Relaxed point defects in HoNdTeSiO4 (Pbcm)

Each is one defect in a periodic cell, named by the atoms that it adds and removes. Nearby atoms may have rearranged, and its site needn't be the most stable one. Unless it was free, the lattice is the bulk crystal's, which may come from another functional.

Si in place of one Ho atom (Ho7Nd8O32Si9Te8, charge +1), loosely relaxed in r2SCAN:
64
Lattice="6.3526 -7.0754 0 -6.3526 -7.0754 0 0 0 -10.8131" pbc="T T T"
Si -0.739 -8.794 -10.803
Si -0.704 -1.754 -10.783
O -4.656 -6.5 -10.557
O -1.795 -9.945 -10.377
O 1.738 -6.53 -10.389
O -1.59 -3.048 -10.395
O -0.327 -11.995 -9.638
O 0.255 -8.677 -9.501
O -0.269 -5.251 -9.511
O 0.313 -1.671 -9.424
Ho -0.661 -10.445 -8.11
Te 3.488 -8.241 -8.12
Si -5.873 -7.49 -8.108
Te -3.001 -7.393 -8.116
Ho 0.752 -6.874 -8.111
Te -3.568 -4.282 -8.102
Te 2.709 -4.174 -8.102
Ho -0.631 -3.497 -8.111
O 0.314 -1.673 -6.796
O 0.257 -8.677 -6.719
O -0.268 -5.251 -6.71
O -0.328 -11.997 -6.583
O -1.795 -9.943 -5.845
O 1.738 -6.531 -5.83
O -1.59 -3.046 -5.828
O -4.658 -6.502 -5.664
Si 0.717 -12.335 -5.395
Si -0.738 -8.793 -5.419
Si 0.74 -5.317 -5.399
Si -0.703 -1.753 -5.438
Nd -3.879 -8.721 -5.295
Nd -2.464 -5.243 -5.255
Nd 3.932 -5.176 -5.318
Nd 2.444 -8.764 -5.206
O 4.7 -7.565 -5.087
O -1.654 -7.528 -4.967
O 1.652 -4.036 -4.974
O 1.689 -11.092 -4.917
O -0.273 -12.506 -4.059
O 0.247 -8.97 -4.099
O -0.241 -5.462 -4.078
O 0.301 -1.858 -4.136
Ho 0.689 -10.882 -2.704
Te -2.54 -10.168 -2.705
Ho -0.702 -7.33 -2.704
Ho 5.722 -7.292 -2.704
Te -3.777 -6.629 -2.702
Te 2.591 -6.636 -2.703
Ho 0.71 -3.799 -2.704
Te -2.468 -3.072 -2.706
O -0.271 -12.507 -1.35
O 0.249 -8.969 -1.308
O -0.238 -5.463 -1.33
O 0.301 -1.857 -1.272
O 1.689 -11.092 -0.493
O -1.655 -7.528 -0.441
O 1.652 -4.036 -0.434
O 4.699 -7.566 -0.32
Nd 2.441 -8.762 -0.19
Nd -2.464 -5.247 -0.167
Nd -3.88 -8.719 -0.105
Nd 3.932 -5.179 -0.099
Si 0.717 -12.334 -0.013
Si 0.741 -5.317 -0.008
